Relaxed structures: Im-3m W(110) on Im-3m Nb(110)

9 cells of W(110) on 8 of Nb(110), with [1-11] along [1-12]; the film is strained by −1.7% and −1.7% in the plane and +1.4% along its normal. The learned potential PET-MAD placed the film on the substrate, for up to three pairs of terminations. DFT then relaxed up to 6 Å on each side of the interface, with the rest of the substrate held and the rest of the film rigid, and the same atoms of each slab alone.

The interface (Nb40W54), relaxed in r2SCAN+rVV10:
94
Lattice="0 8.0692 0 -7.6077 -2.6897 0 0 0 36" pbc="T T F"
Nb -5.708 -0.004 6.559
Nb -2.855 -0.004 6.559
Nb -6.659 2.686 6.559
Nb -3.806 2.686 6.559
Nb -0.954 2.686 6.559
Nb -4.757 5.376 6.559
Nb -1.904 5.376 6.559
Nb -0.003 8.065 6.559
Nb -6.659 -1.346 8.785
Nb -3.806 -1.346 8.785
Nb -4.757 1.343 8.785
Nb -1.904 1.343 8.785
Nb -5.708 4.033 8.785
Nb -2.855 4.033 8.785
Nb -0.002 4.033 8.785
Nb -0.953 6.723 8.785
Nb -5.706 0 11.132
Nb -2.853 0 11.132
Nb 0 0 11.132
Nb -6.657 2.69 11.132
Nb -3.804 2.69 11.132
Nb -0.951 2.69 11.132
Nb -4.755 5.38 11.132
Nb -1.902 5.379 11.132
Nb -6.639 -1.332 13.427
Nb -1.879 1.383 13.409
Nb -5.721 4.022 13.427
Nb -2.874 3.997 13.408
Nb -3.8 6.679 13.392
Nb -0.952 6.77 13.392
Nb -4.743 1.323 13.464
Nb -0.009 4.056 13.464
Nb -2.729 -0.015 15.742
Nb -2.02 5.394 15.742
Nb -7.551 -2.505 15.788
Nb -5.528 -0.073 15.77
Nb -3.953 2.496 15.79
Nb -6.83 2.761 15.771
Nb -0.799 2.882 15.79
Nb -4.806 5.193 15.787
W -6.236 -1.351 18.17
W -3.691 0.496 18.222
W -6.177 1.343 18.173
W -1.165 2.128 18.241
W -3.58 3.248 18.241
W -6.118 4.037 18.169
W -1.056 4.88 18.222
W -3.643 5.925 18.163
W -1.103 7.52 18.163
W -7.436 -2.257 20.456
W -4.914 -0.442 20.457
W -7.444 0.44 20.478
W -2.37 1.339 20.478
W -4.91 2.246 20.478
W -7.439 3.128 20.456
W -2.376 4.036 20.478
W -4.917 4.942 20.456
W -2.373 6.722 20.454
W -6.178 -1.349 22.733
W -3.643 0.442 22.734
W -6.177 1.343 22.733
W -1.103 2.237 22.732
W -3.642 3.138 22.732
W -6.175 4.035 22.733
W -1.103 4.933 22.734
W -3.643 5.829 22.73
W -1.102 7.616 22.73
W -7.444 -2.243 24.994
W -4.909 -0.45 24.994
W -7.444 0.446 24.994
W -2.373 1.343 24.994
W -4.909 2.24 24.994
W -7.444 3.136 24.994
W -2.373 4.033 24.994
W -4.909 4.929 24.994
W -2.373 6.723 24.994
W -6.173 -1.345 27.248
W -3.637 0.448 27.248
W -6.173 1.344 27.248
W -1.101 2.241 27.248
W -3.637 3.138 27.248
W -6.173 4.034 27.248
W -1.101 4.931 27.248
W -3.637 5.827 27.248
W -1.101 7.62 27.248
W -7.438 -2.242 29.433
W -4.902 -0.449 29.433
W -7.438 0.448 29.433
W -2.366 1.344 29.433
W -4.902 2.241 29.433
W -7.438 3.138 29.433
W -2.366 4.034 29.433
W -4.902 4.931 29.433
W -2.366 6.724 29.433

The strained slab of Im-3m W(110) alone (W54), relaxed in r2SCAN+rVV10:
54
Lattice="0 8.0692 0 -7.6077 -2.6897 0 0 0 25.6" pbc="T T F"
W -6.177 -1.349 7.205
W -3.641 0.444 7.206
W -6.177 1.341 7.205
W -1.105 2.238 7.206
W -3.641 3.134 7.205
W -6.177 4.031 7.205
W -1.105 4.927 7.205
W -3.641 5.824 7.205
W -1.105 7.617 7.205
W -7.445 -2.246 9.397
W -4.909 -0.453 9.397
W -7.445 0.444 9.397
W -2.373 1.341 9.397
W -4.909 2.237 9.397
W -7.445 3.134 9.397
W -2.373 4.03 9.397
W -4.909 4.927 9.397
W -2.373 6.72 9.397
W -6.178 -1.349 11.672
W -3.642 0.444 11.672
W -6.178 1.341 11.672
W -1.106 2.237 11.672
W -3.642 3.134 11.672
W -6.178 4.031 11.672
W -1.106 4.927 11.672
W -3.642 5.824 11.672
W -1.106 7.617 11.672
W -7.446 -2.245 13.934
W -4.91 -0.452 13.934
W -7.446 0.444 13.934
W -2.374 1.341 13.934
W -4.91 2.238 13.934
W -7.446 3.134 13.934
W -2.374 4.031 13.934
W -4.91 4.927 13.934
W -2.374 6.72 13.934
W -6.174 -1.347 16.188
W -3.638 0.446 16.188
W -6.174 1.342 16.188
W -1.102 2.239 16.188
W -3.638 3.136 16.188
W -6.174 4.032 16.188
W -1.102 4.929 16.188
W -3.638 5.825 16.188
W -1.102 7.618 16.188
W -7.44 -2.244 18.373
W -4.904 -0.451 18.373
W -7.44 0.446 18.373
W -2.368 1.342 18.373
W -4.904 2.239 18.373
W -7.44 3.136 18.373
W -2.368 4.032 18.373
W -4.904 4.929 18.373
W -2.368 6.722 18.373
